Relaxed structures from a DFT study of SiCl4 adsorbed on GaN(0001), with three F for every four top Ga atoms

They can include metastable forms and reference structures, such as a clean host or a free molecule. Learned potentials proposed many of the starting structures, and made any amorphous part.

A slab (Cl4F9Ga48H9N48Si), relaxed in r2SCAN+rVV10 with the first 57 atoms held:
119
Lattice="11.0056 0 0 -5.5028 9.5311 0 0 0 32" pbc="T T F"
H 1.827 0.012 5
H -0.903 1.589 5
H 1.827 3.165 5
H 7.33 3.189 5
H 4.599 4.766 5
H 7.33 6.342 5
H 1.827 6.366 5
H -0.903 7.943 5
H 1.827 9.519 5
N 7.339 0.003 6.02
N 4.586 1.589 5.953
N 10.085 1.589 6.02
N 1.836 3.18 6.02
N 7.339 3.174 6.02
N -0.917 4.766 5.953
N 4.582 4.766 6.02
N -3.667 6.357 6.02
N 1.836 6.351 6.02
N -0.921 7.943 6.02
N 4.586 7.943 5.953
N -3.667 9.528 6.02
Ga 3.708 0.068 6.603
Ga 0.917 1.589 6.64
Ga 6.341 1.589 6.603
Ga 3.708 3.109 6.603
Ga -1.795 3.245 6.603
Ga 0.839 4.766 6.603
Ga 6.42 4.766 6.64
Ga -1.795 6.286 6.603
Ga 3.708 6.422 6.603
Ga 0.917 7.943 6.64
Ga 6.341 7.943 6.603
Ga 3.708 9.463 6.603
N 3.668 0 8.559
N 9.171 0 8.559
N 0.917 1.589 8.559
N 6.42 1.589 8.559
N -1.834 3.177 8.559
N 3.668 3.177 8.559
N 0.917 4.766 8.559
N 6.42 4.766 8.559
N -1.834 6.354 8.559
N 3.668 6.354 8.559
N -4.586 7.943 8.559
N 0.917 7.943 8.559
Ga 1.834 0 9.197
Ga 7.337 0 9.197
Ga -0.917 1.589 9.197
Ga 4.586 1.589 9.197
Ga 1.834 3.177 9.197
Ga 7.337 3.177 9.197
Ga -0.917 4.766 9.197
Ga 4.586 4.766 9.197
Ga -3.668 6.354 9.197
Ga 1.834 6.354 9.197
Ga -0.917 7.943 9.197
Ga 4.586 7.943 9.197
N 7.34 0.009 11.139
N 4.588 1.607 11.141
N -0.92 4.751 11.124
N 1.822 6.34 11.145
N 7.314 6.344 11.11
N 4.573 7.949 11.142
N -0.896 7.957 11.098
N -3.661 9.52 11.148
N -0.901 1.594 11.171
N 1.825 3.161 11.165
N 7.345 3.183 11.157
N 4.587 4.769 11.15
Ga -1.838 6.366 11.674
Ga 3.697 -0.001 11.762
Ga 9.168 0.009 11.812
Ga 0.931 1.559 11.834
Ga 6.421 1.595 11.81
Ga -1.83 3.185 11.839
Ga 3.665 3.184 11.796
Ga 0.891 4.752 11.797
Ga 6.425 4.766 11.811
Ga 3.658 6.361 11.783
Ga 6.41 7.924 11.776
Ga 0.922 7.95 11.773
N -1.851 6.408 13.535
N 6.418 1.607 13.746
N 3.619 6.366 13.736
N 6.396 7.898 13.712
N 0.92 7.952 13.703
N -1.749 9.521 13.688
N 9.166 0.017 13.761
N 0.983 1.505 13.839
N -1.811 3.209 13.807
N 3.655 3.21 13.77
N 0.857 4.728 13.768
N 6.41 4.794 13.77
Ga 1.819 3.16 14.348
Ga 4.58 4.81 14.312
Ga 1.752 6.348 14.307
Ga -0.921 7.87 14.334
Ga -3.549 9.38 14.322
Ga 7.324 0.016 14.391
Ga -0.909 1.586 14.417
Ga 4.601 1.593 14.387
Ga -1.029 4.915 14.405
Ga -3.572 6.366 14.368
Ga 4.57 7.954 14.371
Ga 7.348 3.203 14.451
F -0.258 6.462 15.607
F -2.807 8.076 15.616
F -2.628 5.227 15.663
F 3.997 1.495 16.054
F 7.002 2.906 16.15
F 2.349 5.772 16.092
F 4.776 7.776 16.115
F 1.635 9.203 16.108
F -0.805 1.621 16.174
Cl 1.472 3.307 16.706
Cl 4.751 4.714 16.67
Si 2.766 4.873 17.56
Cl 2.068 6.438 18.629
Cl 3.321 3.641 19.122

A slab (Cl4F9Ga48H9N48Si), relaxed in r2SCAN+rVV10 with the first 57 atoms held:
119
Lattice="11.0056 0 0 -5.5028 9.5311 0 0 0 32" pbc="T T F"
H 1.827 0.012 5
H -0.903 1.589 5
H 1.827 3.165 5
H 7.33 3.189 5
H 4.599 4.766 5
H 7.33 6.342 5
H 1.827 6.366 5
H -0.903 7.943 5
H 1.827 9.519 5
N 7.339 0.003 6.02
N 4.586 1.589 5.953
N 10.085 1.589 6.02
N 1.836 3.18 6.02
N 7.339 3.174 6.02
N -0.917 4.766 5.953
N 4.582 4.766 6.02
N -3.667 6.357 6.02
N 1.836 6.351 6.02
N -0.921 7.943 6.02
N 4.586 7.943 5.953
N -3.667 9.528 6.02
Ga 3.708 0.068 6.603
Ga 0.917 1.589 6.64
Ga 6.341 1.589 6.603
Ga 3.708 3.109 6.603
Ga -1.795 3.245 6.603
Ga 0.839 4.766 6.603
Ga 6.42 4.766 6.64
Ga -1.795 6.286 6.603
Ga 3.708 6.422 6.603
Ga 0.917 7.943 6.64
Ga 6.341 7.943 6.603
Ga 3.708 9.463 6.603
N 3.668 0 8.559
N 9.171 0 8.559
N 0.917 1.589 8.559
N 6.42 1.589 8.559
N -1.834 3.177 8.559
N 3.668 3.177 8.559
N 0.917 4.766 8.559
N 6.42 4.766 8.559
N -1.834 6.354 8.559
N 3.668 6.354 8.559
N -4.586 7.943 8.559
N 0.917 7.943 8.559
Ga 1.834 0 9.197
Ga 7.337 0 9.197
Ga -0.917 1.589 9.197
Ga 4.586 1.589 9.197
Ga 1.834 3.177 9.197
Ga 7.337 3.177 9.197
Ga -0.917 4.766 9.197
Ga 4.586 4.766 9.197
Ga -3.668 6.354 9.197
Ga 1.834 6.354 9.197
Ga -0.917 7.943 9.197
Ga 4.586 7.943 9.197
N 4.59 1.589 11.141
N 1.848 3.154 11.116
N 7.319 3.172 11.132
N -0.939 4.776 11.106
N 4.576 4.787 11.144
N 7.33 6.348 11.138
N 1.842 6.36 11.125
N -0.895 1.599 11.153
N -0.901 7.931 11.153
N 4.568 7.955 11.163
N -3.662 9.524 11.152
N 1.842 9.528 11.163
Ga 0.91 4.754 11.684
Ga 9.179 0.029 11.833
Ga 0.944 1.591 11.802
Ga 6.416 1.584 11.814
Ga 3.678 3.187 11.789
Ga 9.159 3.196 11.755
Ga 6.405 4.759 11.791
Ga -1.844 6.345 11.788
Ga 3.652 6.364 11.842
Ga 0.94 7.928 11.816
Ga 6.403 7.931 11.774
Ga -1.811 9.529 11.778
N 0.882 4.701 13.545
N 3.679 3.185 13.716
N 9.138 3.23 13.668
N 6.388 4.761 13.724
N 6.401 7.921 13.724
N -1.788 9.496 13.731
N 9.206 0.099 13.811
N 1 1.572 13.801
N 6.407 1.581 13.764
N -1.868 6.327 13.761
N 3.611 6.389 13.81
N 0.956 7.897 13.781
Ga -0.861 1.742 14.332
Ga 7.293 6.325 14.31
Ga -0.874 7.878 14.3
Ga -3.625 9.472 14.267
Ga 7.347 0.005 14.416
Ga 4.577 1.603 14.406
Ga 7.322 3.185 14.359
Ga 1.852 3.264 14.361
Ga -0.84 4.734 14.376
Ga 4.538 4.779 14.443
Ga 1.741 6.186 14.416
Ga 4.558 7.976 14.423
F -0.199 3.062 15.641
F 0.032 6.001 15.627
F 2.307 4.627 15.663
F 7.668 3.256 16.088
F 4.974 4.995 16.132
F 4.779 8.235 16.15
F -3.427 9.004 16.117
F -1.24 8.253 16.249
F 1.71 9.356 16.158
Cl 4.214 1.803 16.524
Cl -3.594 6.326 16.677
Si -2.479 8.045 17.366
Cl -1.265 6.964 18.626
Cl -3.314 9.278 18.732

A slab (Cl4F9Ga48H9N48Si), relaxed in r2SCAN+rVV10 with the first 57 atoms held:
119
Lattice="11.0056 0 0 -5.5028 9.5311 0 0 0 32" pbc="T T F"
H 1.827 0.012 5
H -0.903 1.589 5
H 1.827 3.165 5
H 7.33 3.189 5
H 4.599 4.766 5
H 7.33 6.342 5
H 1.827 6.366 5
H -0.903 7.943 5
H 1.827 9.519 5
N 7.339 0.003 6.02
N 4.586 1.589 5.953
N 10.085 1.589 6.02
N 1.836 3.18 6.02
N 7.339 3.174 6.02
N -0.917 4.766 5.953
N 4.582 4.766 6.02
N -3.667 6.357 6.02
N 1.836 6.351 6.02
N -0.921 7.943 6.02
N 4.586 7.943 5.953
N -3.667 9.528 6.02
Ga 3.708 0.068 6.603
Ga 0.917 1.589 6.64
Ga 6.341 1.589 6.603
Ga 3.708 3.109 6.603
Ga -1.795 3.245 6.603
Ga 0.839 4.766 6.603
Ga 6.42 4.766 6.64
Ga -1.795 6.286 6.603
Ga 3.708 6.422 6.603
Ga 0.917 7.943 6.64
Ga 6.341 7.943 6.603
Ga 3.708 9.463 6.603
N 3.668 0 8.559
N 9.171 0 8.559
N 0.917 1.589 8.559
N 6.42 1.589 8.559
N -1.834 3.177 8.559
N 3.668 3.177 8.559
N 0.917 4.766 8.559
N 6.42 4.766 8.559
N -1.834 6.354 8.559
N 3.668 6.354 8.559
N -4.586 7.943 8.559
N 0.917 7.943 8.559
Ga 1.834 0 9.197
Ga 7.337 0 9.197
Ga -0.917 1.589 9.197
Ga 4.586 1.589 9.197
Ga 1.834 3.177 9.197
Ga 7.337 3.177 9.197
Ga -0.917 4.766 9.197
Ga 4.586 4.766 9.197
Ga -3.668 6.354 9.197
Ga 1.834 6.354 9.197
Ga -0.917 7.943 9.197
Ga 4.586 7.943 9.197
N 4.609 1.592 11.113
N 1.822 3.147 11.13
N 7.343 3.192 11.138
N -0.925 4.747 11.124
N 4.565 4.775 11.122
N -3.68 6.386 11.11
N -0.889 7.937 11.107
N 1.837 0.006 11.153
N 10.085 1.586 11.188
N 1.842 6.35 11.153
N 4.582 7.943 11.193
N 1.826 9.53 11.168
Ga 3.667 3.16 11.735
Ga 6.409 4.796 11.716
Ga -1.835 6.359 11.705
Ga -1.8 9.527 11.738
Ga 9.153 0.001 11.847
Ga 6.423 1.613 11.804
Ga 9.162 3.186 11.836
Ga 0.911 4.744 11.751
Ga 3.666 6.344 11.838
Ga 0.916 7.928 11.818
Ga -4.575 7.958 11.837
Ga 0.92 1.575 11.855
N 3.673 3.136 13.641
N 6.369 4.878 13.606
N -1.841 6.366 13.591
N -1.705 9.511 13.628
N 0.888 4.692 13.666
N 0.935 1.553 13.847
N 6.434 1.668 13.759
N 9.135 3.221 13.833
N 0.916 7.887 13.786
N -4.548 7.976 13.823
N 3.616 9.528 13.835
N 3.65 6.305 13.854
Ga 4.598 4.659 14.3
Ga -0.93 4.857 14.324
Ga -3.597 6.351 14.33
Ga 7.248 0.017 14.387
Ga 4.566 1.587 14.386
Ga 10.072 1.6 14.435
Ga 1.892 3.165 14.37
Ga 7.245 3.358 14.38
Ga 1.764 6.242 14.377
Ga -0.961 7.881 14.38
Ga 4.597 7.941 14.415
Ga -3.458 9.529 14.428
F 5.523 3.486 15.634
F 3.03 1.355 15.666
F 7.914 5.033 15.669
F -0.231 6.043 15.668
F -2.48 8.044 15.65
F 2.353 4.206 15.823
F -0.972 1.764 16.197
F 4.745 7.948 16.184
Cl 6.112 0.112 16.344
F 2.258 6.857 16.367
Cl 4.386 5.384 17.817
Si 2.715 6.492 17.892
Cl 1.186 5.471 18.681
Cl 2.99 8.236 18.827

A slab (Cl4F9Ga48H9N48Si), relaxed in r2SCAN+rVV10 with the first 57 atoms held:
119
Lattice="11.0056 0 0 -5.5028 9.5311 0 0 0 32" pbc="T T F"
H 1.827 0.012 5
H -0.903 1.589 5
H 1.827 3.165 5
H 7.33 3.189 5
H 4.599 4.766 5
H 7.33 6.342 5
H 1.827 6.366 5
H -0.903 7.943 5
H 1.827 9.519 5
N 7.339 0.003 6.02
N 4.586 1.589 5.953
N 10.085 1.589 6.02
N 1.836 3.18 6.02
N 7.339 3.174 6.02
N -0.917 4.766 5.953
N 4.582 4.766 6.02
N -3.667 6.357 6.02
N 1.836 6.351 6.02
N -0.921 7.943 6.02
N 4.586 7.943 5.953
N -3.667 9.528 6.02
Ga 3.708 0.068 6.603
Ga 0.917 1.589 6.64
Ga 6.341 1.589 6.603
Ga 3.708 3.109 6.603
Ga -1.795 3.245 6.603
Ga 0.839 4.766 6.603
Ga 6.42 4.766 6.64
Ga -1.795 6.286 6.603
Ga 3.708 6.422 6.603
Ga 0.917 7.943 6.64
Ga 6.341 7.943 6.603
Ga 3.708 9.463 6.603
N 3.668 0 8.559
N 9.171 0 8.559
N 0.917 1.589 8.559
N 6.42 1.589 8.559
N -1.834 3.177 8.559
N 3.668 3.177 8.559
N 0.917 4.766 8.559
N 6.42 4.766 8.559
N -1.834 6.354 8.559
N 3.668 6.354 8.559
N -4.586 7.943 8.559
N 0.917 7.943 8.559
Ga 1.834 0 9.197
Ga 7.337 0 9.197
Ga -0.917 1.589 9.197
Ga 4.586 1.589 9.197
Ga 1.834 3.177 9.197
Ga 7.337 3.177 9.197
Ga -0.917 4.766 9.197
Ga 4.586 4.766 9.197
Ga -3.668 6.354 9.197
Ga 1.834 6.354 9.197
Ga -0.917 7.943 9.197
Ga 4.586 7.943 9.197
N 10.083 1.578 11.133
N 1.842 3.163 11.14
N 7.335 3.19 11.14
N -0.897 4.749 11.112
N 4.564 4.772 11.135
N 7.326 6.36 11.11
N -0.915 7.954 11.133
N -3.666 9.523 11.141
N 4.609 1.586 11.154
N 1.82 6.375 11.154
N 4.594 7.944 11.157
N 1.828 9.528 11.178
Ga -1.836 6.338 11.702
Ga 3.668 0.008 11.805
Ga 0.908 1.567 11.775
Ga 6.439 1.606 11.836
Ga -1.825 3.178 11.767
Ga 3.685 3.163 11.782
Ga 0.926 4.763 11.759
Ga 6.404 4.791 11.756
Ga 3.659 6.369 11.796
Ga -4.573 7.934 11.829
Ga 0.889 7.952 11.836
Ga 3.673 9.527 11.824
N -1.822 6.284 13.577
N 3.683 0.01 13.744
N 0.911 1.561 13.708
N -1.812 3.187 13.698
N 3.682 3.15 13.743
N 0.949 4.733 13.719
N 6.362 4.834 13.669
N 9.184 0.001 13.774
N 6.477 1.658 13.821
N 3.62 6.374 13.752
N -4.551 7.909 13.781
N 0.839 7.94 13.848
Ga 1.842 3.123 14.191
Ga 7.38 3.337 14.308
Ga -0.925 4.768 14.343
Ga 4.566 4.784 14.335
Ga 1.791 6.346 14.332
Ga -1.068 7.867 14.343
Ga 7.347 0.018 14.442
Ga -0.909 1.599 14.388
Ga 4.615 1.575 14.448
Ga -3.56 6.323 14.409
Ga 4.61 7.94 14.406
Ga -3.649 9.501 14.451
F 7.912 4.669 15.654
F -2.463 7.566 15.672
F -0.425 5.572 15.878
F 1.707 0.482 16.125
F -0.871 2.113 16.08
F 4.588 4.686 16.1
F 4.745 7.802 16.152
F 1.974 9.291 16.178
F 1.883 3.503 16.278
Cl 4.734 1.435 16.584
Cl 2.161 6.376 16.832
Si 1.865 4.461 17.593
Cl 0.115 4.258 18.499
Cl 3.373 4.004 18.793

A slab (F9Ga48H9N48), relaxed in r2SCAN+rVV10 with the first 57 atoms held:
114
Lattice="11.0056 0 0 -5.5028 9.5311 0 0 0 28" pbc="T T F"
H 1.827 0.012 5
H -0.903 1.589 5
H 1.827 3.165 5
H 7.33 3.189 5
H 4.599 4.766 5
H 7.33 6.342 5
H 1.827 6.366 5
H -0.903 7.943 5
H 1.827 9.519 5
N 7.339 0.003 6.02
N 4.586 1.589 5.953
N 10.085 1.589 6.02
N 1.836 3.18 6.02
N 7.339 3.174 6.02
N -0.917 4.766 5.953
N 4.582 4.766 6.02
N -3.667 6.357 6.02
N 1.836 6.351 6.02
N -0.921 7.943 6.02
N 4.586 7.943 5.953
N -3.667 9.528 6.02
Ga 3.708 0.068 6.603
Ga 0.917 1.589 6.64
Ga 6.341 1.589 6.603
Ga 3.708 3.109 6.603
Ga -1.795 3.245 6.603
Ga 0.839 4.766 6.603
Ga 6.42 4.766 6.64
Ga -1.795 6.286 6.603
Ga 3.708 6.422 6.603
Ga 0.917 7.943 6.64
Ga 6.341 7.943 6.603
Ga 3.708 9.463 6.603
N 3.668 0 8.559
N 9.171 0 8.559
N 0.917 1.589 8.559
N 6.42 1.589 8.559
N -1.834 3.177 8.559
N 3.668 3.177 8.559
N 0.917 4.766 8.559
N 6.42 4.766 8.559
N -1.834 6.354 8.559
N 3.668 6.354 8.559
N -4.586 7.943 8.559
N 0.917 7.943 8.559
Ga 1.834 0 9.197
Ga 7.337 0 9.197
Ga -0.917 1.589 9.197
Ga 4.586 1.589 9.197
Ga 1.834 3.177 9.197
Ga 7.337 3.177 9.197
Ga -0.917 4.766 9.197
Ga 4.586 4.766 9.197
Ga -3.668 6.354 9.197
Ga 1.834 6.354 9.197
Ga -0.917 7.943 9.197
Ga 4.586 7.943 9.197
N 7.358 0.011 11.147
N -0.907 1.597 11.15
N 4.586 1.563 11.149
N 1.837 3.166 11.108
N 7.313 3.192 11.147
N -0.927 4.767 11.11
N 4.577 4.769 11.15
N 1.839 6.365 11.108
N 7.318 6.341 11.156
N -0.912 7.932 11.15
N 4.585 7.964 11.158
N -3.652 9.523 11.156
Ga 0.917 4.766 11.701
Ga 9.185 0.023 11.838
Ga 0.939 1.589 11.785
Ga 6.42 1.589 11.808
Ga 3.662 3.156 11.759
Ga 9.156 3.194 11.76
Ga 6.394 4.766 11.844
Ga -1.845 6.334 11.778
Ga 3.657 6.374 11.779
Ga -4.586 7.943 11.818
Ga 0.939 7.948 11.767
Ga -1.821 9.509 11.837
N 0.918 4.764 13.584
N 0.978 1.603 13.727
N 6.421 1.589 13.74
N 3.639 3.119 13.685
N 9.136 3.233 13.686
N -1.852 6.294 13.722
N 3.625 6.4 13.722
N 0.982 7.946 13.692
N 9.219 0.086 13.844
N 6.322 4.765 13.848
N -4.585 7.943 13.756
N -1.785 9.448 13.843
Ga -0.845 1.74 14.287
Ga 4.418 4.754 14.286
Ga -0.826 7.805 14.284
Ga 7.346 0.023 14.407
Ga 4.6 1.571 14.403
Ga 7.314 3.174 14.406
Ga 1.812 3.257 14.353
Ga -0.834 4.747 14.354
Ga 1.777 6.292 14.355
Ga 7.317 6.353 14.418
Ga 4.594 7.961 14.415
Ga -3.657 9.514 14.418
F -0.031 3.264 15.58
F 2.692 4.696 15.58
F 0.09 6.324 15.58
F 1.622 0.247 16.137
F 4.517 1.989 16.106
F 7.719 3.04 16.109
F -3.339 6.425 16.135
F 4.478 7.628 16.134
F 1.531 9.278 16.112
